Relaxed structures: Amm2 BaTiO3(100) on P63/mmc WS2(0001)

5 cells of BaTiO3(100) on 9 of WS2(0001), with [010] along [1-100]; the film is strained by +0.3% and −3.2% in the plane and +1.4% along its normal. The learned potential PET-MAD placed the film on the substrate, for up to three pairs of terminations. DFT then relaxed up to 6 Å on each side of the interface, with the rest of the substrate held and the rest of the film rigid, and the same atoms of each slab alone.

The interface (25 Ba, 75 O, 72 S, 25 Ti and 36 W atoms), relaxed in r2SCAN+rVV10:
233
Lattice="0 5.4861 0 -14.2533 -2.7431 0 0 0 56" pbc="T T F"
S -12.668 -1.83 6.574
S -11.085 0.913 6.574
S -7.917 0.913 6.574
S -4.75 0.913 6.574
S -1.583 0.913 6.574
S -9.501 3.656 6.574
S -6.334 3.656 6.574
S -3.166 3.656 6.574
S 0.001 3.656 6.574
W -11.086 -0.916 8.135
W -7.919 -0.916 8.135
W -12.67 1.827 8.135
W -9.503 1.827 8.135
W -6.335 1.827 8.135
W -3.168 1.827 8.135
W -0.001 1.827 8.135
W -4.752 4.57 8.135
W -1.584 4.57 8.135
S -12.669 -1.829 9.698
S -9.502 -1.829 9.698
S -11.086 0.914 9.698
S -7.918 0.914 9.698
S -4.751 0.914 9.698
S -1.584 0.914 9.698
S -6.335 3.657 9.698
S -3.167 3.657 9.698
S 0 3.657 9.698
S -11.086 -0.914 12.75
S -7.919 -0.914 12.75
S -4.751 -0.914 12.75
S -12.67 1.829 12.75
S -9.502 1.829 12.75
S -6.335 1.829 12.75
S -3.167 1.829 12.75
S 0 1.829 12.75
S -1.584 4.572 12.75
W -12.67 -1.829 14.312
W -9.502 -1.829 14.312
W -11.086 0.914 14.312
W -7.919 0.914 14.312
W -4.751 0.914 14.312
W -1.584 0.914 14.312
W -6.335 3.657 14.312
W -3.167 3.657 14.312
W 0 3.657 14.312
S -11.086 -0.914 15.874
S -7.919 -0.914 15.874
S -4.751 -0.914 15.874
S -12.67 1.829 15.874
S -9.502 1.829 15.874
S -6.335 1.829 15.874
S -3.167 1.829 15.874
S 0 1.829 15.874
S -1.584 4.572 15.874
S -12.67 -1.829 18.96
S -9.502 -1.829 18.96
S -11.086 0.914 18.96
S -7.919 0.914 18.96
S -4.751 0.914 18.96
S -1.584 0.914 18.96
S -6.335 3.657 18.96
S -3.167 3.657 18.96
S 0 3.657 18.96
W -11.086 -0.914 20.522
W -7.919 -0.914 20.522
W -4.751 -0.914 20.522
W -12.67 1.829 20.522
W -9.502 1.829 20.522
W -6.335 1.829 20.522
W -3.167 1.829 20.522
W 0 1.829 20.522
W -1.584 4.572 20.522
S -12.67 -1.829 22.084
S -9.502 -1.829 22.084
S -11.086 0.914 22.084
S -7.919 0.914 22.084
S -4.751 0.914 22.084
S -1.584 0.914 22.084
S -6.335 3.657 22.084
S -3.167 3.657 22.084
S 0 3.657 22.084
S -14.25 -0.92 25.133
S -11.083 -0.92 25.134
S -7.917 -0.92 25.134
S -12.669 1.823 25.133
S -9.501 1.823 25.135
S -6.333 1.823 25.133
S -3.164 1.823 25.135
S -4.75 4.566 25.133
S -1.584 4.567 25.134
W -12.666 -1.835 26.699
W -11.087 0.908 26.7
W -7.916 0.907 26.699
W -4.749 0.907 26.699
W -1.579 0.908 26.699
W -9.499 3.653 26.7
W -6.333 3.652 26.699
W -3.168 3.653 26.699
W 0 3.651 26.698
S -14.244 -0.917 28.264
S -11.085 -0.922 28.266
S -7.912 -0.921 28.268
S -12.675 1.827 28.261
S -9.502 1.819 28.258
S -6.331 1.828 28.259
S -3.163 1.819 28.259
S -4.756 4.567 28.267
S -1.584 4.563 28.263
O -12.153 -2.287 31.423
Ba -12.17 0.443 31.405
Ba -6.47 0.44 31.406
Ba -0.769 0.447 31.404
O -9.301 0.452 31.423
O -3.601 0.452 31.423
Ba -9.32 3.199 31.402
O -6.451 3.2 31.424
Ba -3.619 3.196 31.402
O -0.749 3.198 31.423
Ti -12.182 -2.304 33.295
O -13.575 -0.916 33.342
O -10.721 -0.915 33.343
O -7.875 -0.917 33.343
O -5.02 -0.914 33.343
Ti -9.331 0.441 33.296
Ti -3.63 0.441 33.295
O -13.573 1.829 33.341
O -10.726 1.826 33.34
O -7.871 1.828 33.34
O -5.023 1.827 33.34
O -2.169 1.828 33.34
Ti -6.48 3.182 33.295
Ti -0.779 3.183 33.295
O -2.174 4.569 33.342
O -12.159 -2.283 35.409
Ba -12.159 0.439 35.382
Ba -6.457 0.439 35.382
Ba -0.756 0.439 35.382
O -9.308 0.461 35.408
O -3.607 0.461 35.409
Ba -9.308 3.183 35.382
O -6.458 3.203 35.409
Ba -3.606 3.182 35.382
O -0.756 3.204 35.409
O -13.597 -0.87 37.389
O -10.736 -0.878 37.388
O -7.896 -0.87 37.389
O -5.035 -0.878 37.388
Ti -9.291 0.386 37.35
Ti -3.59 0.386 37.35
O -13.587 1.865 37.388
O -10.747 1.873 37.389
O -7.886 1.865 37.388
O -5.045 1.873 37.389
O -2.184 1.865 37.388
Ti -12.142 3.129 37.35
Ti -6.44 3.129 37.35
Ti -0.739 3.129 37.35
O -2.195 4.616 37.389
O -12.16 -2.277 39.424
Ba -12.153 0.433 39.385
Ba -6.452 0.433 39.385
Ba -0.75 0.433 39.385
O -9.309 0.466 39.424
O -3.608 0.466 39.424
Ba -9.302 3.176 39.385
O -6.458 3.209 39.424
Ba -3.601 3.176 39.385
O -0.757 3.209 39.424
O -13.597 -0.87 41.417
O -10.736 -0.878 41.416
O -7.896 -0.87 41.417
O -5.035 -0.878 41.416
Ti -9.291 0.386 41.379
Ti -3.59 0.386 41.379
O -13.587 1.865 41.416
O -10.747 1.873 41.417
O -7.886 1.865 41.416
O -5.045 1.873 41.417
O -2.184 1.865 41.416
Ti -12.142 3.129 41.379
Ti -6.44 3.129 41.379
Ti -0.739 3.129 41.379
O -2.195 4.616 41.417
Ba -12.153 0.433 43.414
Ba -6.452 0.433 43.414
Ba -0.75 0.433 43.414
Ba -9.302 3.176 43.414
Ba -3.601 3.176 43.414
O -12.16 -2.277 43.452
O -9.309 0.466 43.452
O -3.608 0.466 43.452
O -6.458 3.209 43.452
O -0.757 3.209 43.452
O -13.6 -0.869 45.434
O -10.714 -0.869 45.434
O -7.898 -0.869 45.434
O -5.013 -0.869 45.434
Ti -9.306 0.371 45.4
Ti -3.604 0.371 45.4
O -13.565 1.874 45.434
O -10.749 1.874 45.434
O -7.864 1.874 45.434
O -5.048 1.874 45.434
O -2.162 1.874 45.434
Ti -12.156 3.114 45.4
Ti -6.455 3.114 45.4
Ti -0.754 3.114 45.4
O -2.197 4.617 45.434
O -12.156 -2.264 47.444
O -9.306 0.48 47.444
O -3.604 0.48 47.444
O -6.455 3.223 47.444
O -0.754 3.223 47.444
Ba -12.154 0.432 47.505
Ba -6.453 0.432 47.505
Ba -0.752 0.432 47.505
Ba -9.304 3.175 47.505
Ba -3.602 3.175 47.505
Ti -9.305 0.364 49.328
Ti -3.603 0.364 49.328
Ti -12.155 3.107 49.328
Ti -6.454 3.107 49.328
Ti -0.753 3.107 49.328
O -13.612 -0.816 49.459
O -10.699 -0.816 49.456
O -7.911 -0.816 49.459
O -4.997 -0.816 49.456
O -13.55 1.928 49.456
O -10.761 1.927 49.459
O -7.848 1.928 49.456
O -5.06 1.927 49.459
O -2.147 1.928 49.456
O -2.209 4.67 49.459

The strained slab of Amm2 BaTiO3(100) alone (25 Ba, 75 O and 25 Ti atoms), relaxed in r2SCAN+rVV10:
125
Lattice="0 5.4861 0 -14.2533 -2.7431 0 0 0 32" pbc="T T F"
O -12.164 -2.298 6.968
Ba -12.142 0.443 7.006
O -9.313 0.444 6.968
Ba -6.444 0.443 7.006
O -3.611 0.444 6.968
Ba -0.739 0.444 7.006
Ba -9.292 3.186 7.006
O -6.463 3.187 6.968
Ba -3.591 3.187 7.006
O -0.761 3.188 6.968
Ti -12.123 -2.299 8.874
O -13.594 -0.927 8.899
O -10.743 -0.931 8.899
O -7.893 -0.927 8.9
O -5.042 -0.932 8.899
Ti -9.273 0.444 8.875
Ti -3.571 0.445 8.873
O -13.594 1.812 8.899
O -10.744 1.817 8.899
O -7.892 1.812 8.899
O -5.042 1.816 8.9
O -2.191 1.812 8.899
Ti -6.421 3.187 8.874
Ti -0.721 3.188 8.873
O -2.191 4.559 8.9
O -12.162 -2.291 10.948
O -9.312 0.452 10.948
O -3.61 0.452 10.948
O -6.461 3.195 10.948
O -0.76 3.195 10.948
Ba -12.149 0.434 10.956
Ba -6.447 0.434 10.956
Ba -0.747 0.434 10.956
Ba -9.298 3.176 10.956
Ba -3.597 3.177 10.956
Ti -9.289 0.379 12.914
Ti -3.587 0.379 12.914
Ti -12.139 3.122 12.914
Ti -6.438 3.122 12.914
Ti -0.737 3.122 12.914
O -13.595 -0.878 12.952
O -10.734 -0.885 12.951
O -7.894 -0.878 12.952
O -5.032 -0.885 12.951
O -13.584 1.858 12.951
O -10.744 1.866 12.952
O -7.883 1.858 12.951
O -5.043 1.866 12.952
O -2.182 1.858 12.951
O -2.192 4.609 12.952
Ba -12.15 0.426 14.949
Ba -6.449 0.426 14.949
Ba -0.748 0.426 14.949
Ba -9.3 3.169 14.949
Ba -3.599 3.169 14.949
O -12.157 -2.284 14.988
O -9.306 0.459 14.988
O -3.605 0.459 14.988
O -6.456 3.202 14.988
O -0.754 3.202 14.988
Ti -9.289 0.379 16.942
Ti -3.587 0.379 16.942
Ti -12.139 3.122 16.942
Ti -6.438 3.122 16.942
Ti -0.737 3.122 16.942
O -13.595 -0.878 16.981
O -10.734 -0.885 16.979
O -7.894 -0.878 16.981
O -5.032 -0.885 16.979
O -13.584 1.858 16.979
O -10.744 1.866 16.981
O -7.883 1.858 16.979
O -5.043 1.866 16.981
O -2.182 1.858 16.979
O -2.192 4.609 16.981
O -12.157 -2.284 19.016
Ba -12.15 0.426 18.977
Ba -6.449 0.426 18.977
Ba -0.748 0.426 18.977
O -9.306 0.459 19.016
O -3.605 0.459 19.016
Ba -9.3 3.169 18.977
O -6.456 3.202 19.016
Ba -3.599 3.169 18.977
O -0.754 3.202 19.016
O -13.597 -0.876 20.998
O -10.712 -0.876 20.997
O -7.896 -0.876 20.998
O -5.011 -0.876 20.997
Ti -9.303 0.364 20.964
Ti -3.602 0.364 20.964
O -13.562 1.867 20.997
O -10.746 1.867 20.998
O -7.861 1.867 20.997
O -5.045 1.867 20.998
O -2.16 1.867 20.997
Ti -12.154 3.107 20.964
Ti -6.453 3.107 20.964
Ti -0.751 3.107 20.964
O -2.194 4.61 20.998
O -12.154 -2.271 23.008
O -9.303 0.473 23.008
O -3.602 0.472 23.008
O -6.453 3.216 23.008
O -0.751 3.216 23.008
Ba -12.152 0.425 23.068
Ba -6.451 0.424 23.068
Ba -0.749 0.424 23.068
Ba -9.301 3.168 23.068
Ba -3.6 3.167 23.068
Ti -9.302 0.357 24.892
Ti -3.601 0.357 24.892
Ti -12.153 3.1 24.892
Ti -6.451 3.1 24.892
Ti -0.75 3.1 24.892
O -13.61 -0.823 25.022
O -10.697 -0.823 25.02
O -7.908 -0.823 25.022
O -4.995 -0.823 25.02
O -13.547 1.92 25.02
O -10.759 1.92 25.022
O -7.846 1.92 25.02
O -5.058 1.92 25.022
O -2.144 1.921 25.02
O -2.207 4.663 25.022

The interface (25 Ba, 75 O, 72 S, 25 Ti and 36 W atoms), relaxed in r2SCAN+rVV10:
233
Lattice="0 5.4861 0 -14.2533 -2.7431 0 0 0 56" pbc="T T F"
S -12.668 -1.83 6.806
S -11.085 0.913 6.806
S -7.917 0.913 6.806
S -4.75 0.913 6.806
S -1.583 0.913 6.806
S -9.501 3.656 6.806
S -6.334 3.656 6.806
S -3.166 3.656 6.806
S 0.001 3.656 6.806
W -11.086 -0.916 8.368
W -7.919 -0.916 8.368
W -12.67 1.827 8.368
W -9.503 1.827 8.368
W -6.335 1.827 8.368
W -3.168 1.827 8.368
W -0.001 1.827 8.368
W -4.752 4.57 8.368
W -1.584 4.57 8.368
S -12.669 -1.829 9.93
S -9.502 -1.829 9.93
S -11.086 0.914 9.93
S -7.918 0.914 9.93
S -4.751 0.914 9.93
S -1.584 0.914 9.93
S -6.335 3.657 9.93
S -3.167 3.657 9.93
S 0 3.657 9.93
S -11.086 -0.914 12.983
S -7.919 -0.914 12.983
S -4.751 -0.914 12.983
S -12.67 1.829 12.983
S -9.502 1.829 12.983
S -6.335 1.829 12.983
S -3.167 1.829 12.983
S 0 1.829 12.983
S -1.584 4.572 12.983
W -12.67 -1.829 14.545
W -9.502 -1.829 14.545
W -11.086 0.914 14.545
W -7.919 0.914 14.545
W -4.751 0.914 14.545
W -1.584 0.914 14.545
W -6.335 3.657 14.545
W -3.167 3.657 14.545
W 0 3.657 14.545
S -11.086 -0.914 16.106
S -7.919 -0.914 16.106
S -4.751 -0.914 16.106
S -12.67 1.829 16.106
S -9.502 1.829 16.106
S -6.335 1.829 16.106
S -3.167 1.829 16.106
S 0 1.829 16.106
S -1.584 4.572 16.106
S -12.67 -1.829 19.192
S -9.502 -1.829 19.192
S -11.086 0.914 19.192
S -7.919 0.914 19.192
S -4.751 0.914 19.192
S -1.584 0.914 19.192
S -6.335 3.657 19.192
S -3.167 3.657 19.192
S 0 3.657 19.192
W -11.086 -0.914 20.754
W -7.919 -0.914 20.754
W -4.751 -0.914 20.754
W -12.67 1.829 20.754
W -9.502 1.829 20.754
W -6.335 1.829 20.754
W -3.167 1.829 20.754
W 0 1.829 20.754
W -1.584 4.572 20.754
S -12.67 -1.829 22.316
S -9.502 -1.829 22.316
S -11.086 0.914 22.316
S -7.919 0.914 22.316
S -4.751 0.914 22.316
S -1.584 0.914 22.316
S -6.335 3.657 22.316
S -3.167 3.657 22.316
S 0 3.657 22.316
S -9.503 -0.01 25.425
S -3.176 -0.012 25.428
S -14.249 2.736 25.449
S -11.096 2.732 25.439
S -7.908 2.732 25.437
S -4.753 2.737 25.449
S -1.574 2.732 25.427
S -12.67 0.001 25.455
S -6.334 -0.001 25.454
W -11.074 -0.922 26.998
W -7.93 -0.923 26.996
W -12.67 1.824 27.022
W -9.501 1.815 26.987
W -6.333 1.824 27.02
W -3.153 1.817 26.989
W -0.005 1.823 27.009
W -4.746 4.566 27.01
W -1.596 4.559 26.989
S -12.654 -0.018 28.574
S -9.502 -0.004 28.566
S -6.353 -0.017 28.573
S -3.17 -0.002 28.559
S -0.035 -0.007 28.565
S -11.069 2.742 28.556
S -7.93 2.742 28.555
S -4.715 2.734 28.566
S -1.579 2.741 28.561
O -13.84 -1.381 31.323
O -10.935 -1.386 31.313
O -8.152 -1.389 31.308
O -10.998 1.344 31.296
O -8.086 1.341 31.292
O -2.374 1.338 31.278
O -13.788 1.35 31.313
O -5.296 1.351 31.313
O -5.245 4.103 31.323
O -2.456 4.079 31.278
Ti -12.397 0.165 31.386
Ti -6.689 0.164 31.385
Ti -0.973 0.168 31.393
Ti -9.546 2.911 31.412
Ti -3.86 2.91 31.39
Ba -9.542 0.088 33.23
Ba -3.836 0.088 33.223
Ba -12.392 2.832 33.233
Ba -6.695 2.831 33.231
Ba -0.998 2.831 33.224
O -12.39 0.044 33.305
O -6.696 0.043 33.303
O -0.994 0.038 33.288
O -9.542 2.78 33.288
O -3.837 2.781 33.289
O -13.837 -1.349 35.297
O -10.946 -1.349 35.298
O -8.136 -1.349 35.299
Ti -12.398 0.148 35.306
Ti -6.695 0.147 35.307
Ti -0.995 0.146 35.319
O -13.801 1.397 35.297
O -10.982 1.398 35.301
O -8.099 1.397 35.3
O -5.281 1.397 35.298
O -2.396 1.395 35.297
Ti -9.546 2.888 35.331
Ti -3.846 2.889 35.317
O -5.245 4.138 35.295
O -2.432 4.138 35.298
O -12.397 0.055 37.314
Ba -9.54 0.088 37.276
O -6.696 0.055 37.314
Ba -3.838 0.088 37.276
O -0.994 0.056 37.314
Ba -12.39 2.831 37.276
O -9.546 2.799 37.314
Ba -6.689 2.831 37.276
O -3.845 2.799 37.314
Ba -0.988 2.831 37.276
O -13.835 -1.351 39.307
O -8.133 -1.351 39.307
O -10.974 -1.344 39.306
Ti -12.379 0.135 39.269
Ti -6.678 0.135 39.269
Ti -0.976 0.135 39.269
O -13.824 1.399 39.306
O -10.984 1.391 39.307
O -8.123 1.399 39.306
O -5.283 1.391 39.307
O -2.421 1.399 39.306
Ti -9.528 2.878 39.269
Ti -3.827 2.878 39.269
O -5.272 4.142 39.306
O -2.432 4.135 39.307
O -12.397 0.055 41.343
Ba -9.54 0.088 41.304
O -6.696 0.055 41.343
Ba -3.838 0.088 41.304
O -0.994 0.056 41.343
Ba -12.39 2.831 41.304
O -9.546 2.799 41.343
Ba -6.689 2.831 41.304
O -3.845 2.799 41.343
Ba -0.988 2.831 41.304
O -13.835 -1.351 43.336
O -8.133 -1.351 43.336
O -10.974 -1.344 43.334
Ti -12.379 0.135 43.297
Ti -6.678 0.135 43.297
Ti -0.976 0.135 43.297
O -13.824 1.399 43.334
O -10.984 1.391 43.336
O -8.123 1.399 43.334
O -5.283 1.391 43.336
O -2.421 1.399 43.334
Ti -9.528 2.878 43.297
Ti -3.827 2.878 43.297
O -5.272 4.142 43.334
O -2.432 4.135 43.336
O -12.4 0.055 45.324
Ba -9.539 0.078 45.306
O -6.699 0.055 45.324
Ba -3.838 0.078 45.306
O -0.998 0.055 45.324
Ba -12.39 2.821 45.306
O -9.55 2.798 45.324
Ba -6.689 2.821 45.306
O -3.848 2.798 45.324
Ba -0.987 2.821 45.306
O -13.826 -1.315 47.361
O -10.971 -1.314 47.361
O -8.125 -1.315 47.361
Ti -12.391 0.079 47.365
Ti -6.69 0.079 47.365
Ti -0.989 0.079 47.365
O -13.822 1.429 47.361
O -10.976 1.428 47.361
O -8.121 1.429 47.361
O -5.274 1.428 47.361
O -2.419 1.429 47.361
Ti -9.54 2.822 47.365
Ti -3.839 2.822 47.365
O -5.27 4.172 47.361
O -2.424 4.171 47.361
Ba -9.539 0.068 49.25
Ba -3.838 0.069 49.25
Ba -12.39 2.812 49.25
Ba -6.688 2.812 49.25
Ba -0.987 2.812 49.25
O -12.399 0.058 49.285
O -6.698 0.058 49.285
O -0.997 0.058 49.285
O -9.549 2.801 49.285
O -3.847 2.801 49.285

The strained slab of Amm2 BaTiO3(100) alone (25 Ba, 75 O and 25 Ti atoms), relaxed in r2SCAN+rVV10:
125
Lattice="0 5.4861 0 -14.2533 -2.7431 0 0 0 32" pbc="T T F"
O -13.707 -1.298 7.002
O -10.857 -1.327 7.002
O -8.005 -1.296 7.002
O -13.706 1.416 7.002
O -10.856 1.446 7.002
O -8.006 1.417 7.002
O -5.154 1.446 7.002
O -2.304 1.415 7.003
O -5.155 4.16 7.003
O -2.305 4.189 7.002
Ti -12.501 0.058 7.121
Ti -6.799 0.06 7.121
Ti -1.098 0.059 7.121
Ti -9.65 2.802 7.121
Ti -3.949 2.804 7.121
Ba -9.564 0.06 8.933
Ba -3.863 0.061 8.934
Ba -12.414 2.802 8.934
Ba -6.713 2.804 8.933
Ba -1.012 2.803 8.933
O -12.363 0.058 9.011
O -6.662 0.059 9.011
O -0.961 0.058 9.011
O -9.513 2.802 9.011
O -3.811 2.802 9.011
O -13.764 -1.304 11.018
O -10.91 -1.321 11.019
O -8.063 -1.304 11.018
Ti -12.49 0.064 11.038
Ti -6.789 0.064 11.038
Ti -1.087 0.064 11.038
O -13.761 1.422 11.019
O -10.914 1.439 11.018
O -8.06 1.422 11.019
O -5.212 1.439 11.018
O -2.358 1.422 11.019
Ti -9.639 2.807 11.038
Ti -3.938 2.807 11.038
O -5.209 4.165 11.019
O -2.362 4.182 11.018
O -12.397 0.044 13.039
O -6.696 0.044 13.039
O -0.994 0.044 13.039
Ba -9.54 0.076 13.001
Ba -3.838 0.076 13.001
Ba -12.39 2.819 13.001
O -9.546 2.787 13.039
Ba -6.689 2.819 13.001
O -3.845 2.787 13.039
Ba -0.988 2.819 13.001
O -13.835 -1.363 15.032
O -10.974 -1.356 15.031
O -8.133 -1.363 15.032
Ti -12.379 0.123 14.994
Ti -6.678 0.123 14.994
Ti -0.976 0.123 14.994
O -13.824 1.388 15.031
O -10.984 1.38 15.032
O -8.123 1.388 15.031
O -5.283 1.38 15.032
O -2.421 1.388 15.031
Ti -9.528 2.866 14.994
Ti -3.827 2.866 14.994
O -5.272 4.131 15.031
O -2.432 4.123 15.032
Ba -9.54 0.076 17.029
Ba -3.838 0.076 17.029
Ba -12.39 2.819 17.029
Ba -6.689 2.819 17.029
Ba -0.988 2.819 17.029
O -12.397 0.044 17.067
O -6.696 0.044 17.067
O -0.994 0.044 17.067
O -9.546 2.787 17.067
O -3.845 2.787 17.067
Ti -12.379 0.123 19.022
Ti -6.678 0.123 19.022
Ti -0.976 0.123 19.022
Ti -9.528 2.866 19.022
Ti -3.827 2.866 19.022
O -13.835 -1.363 19.06
O -10.974 -1.356 19.059
O -8.133 -1.363 19.06
O -13.824 1.388 19.059
O -10.984 1.38 19.06
O -8.123 1.388 19.059
O -5.283 1.38 19.06
O -2.421 1.388 19.059
O -5.272 4.131 19.059
O -2.432 4.123 19.06
O -12.4 0.043 21.049
O -6.699 0.043 21.049
O -0.998 0.043 21.049
Ba -9.539 0.066 21.031
Ba -3.838 0.066 21.031
Ba -12.39 2.809 21.031
O -9.55 2.786 21.049
Ba -6.689 2.81 21.031
O -3.848 2.786 21.049
Ba -0.987 2.809 21.031
O -13.826 -1.327 23.086
O -10.971 -1.326 23.086
O -8.125 -1.327 23.086
Ti -12.391 0.067 23.09
Ti -6.69 0.067 23.09
Ti -0.989 0.067 23.09
O -13.822 1.417 23.086
O -10.976 1.416 23.086
O -8.121 1.417 23.086
O -5.274 1.416 23.086
O -2.419 1.417 23.086
Ti -9.54 2.81 23.09
Ti -3.839 2.81 23.09
O -5.27 4.16 23.086
O -2.424 4.159 23.086
O -12.399 0.046 25.01
O -6.698 0.046 25.01
O -0.997 0.046 25.01
Ba -9.539 0.057 24.974
Ba -3.838 0.057 24.974
Ba -12.39 2.8 24.974
O -9.549 2.789 25.01
Ba -6.688 2.8 24.974
O -3.847 2.789 25.01
Ba -0.987 2.8 24.974
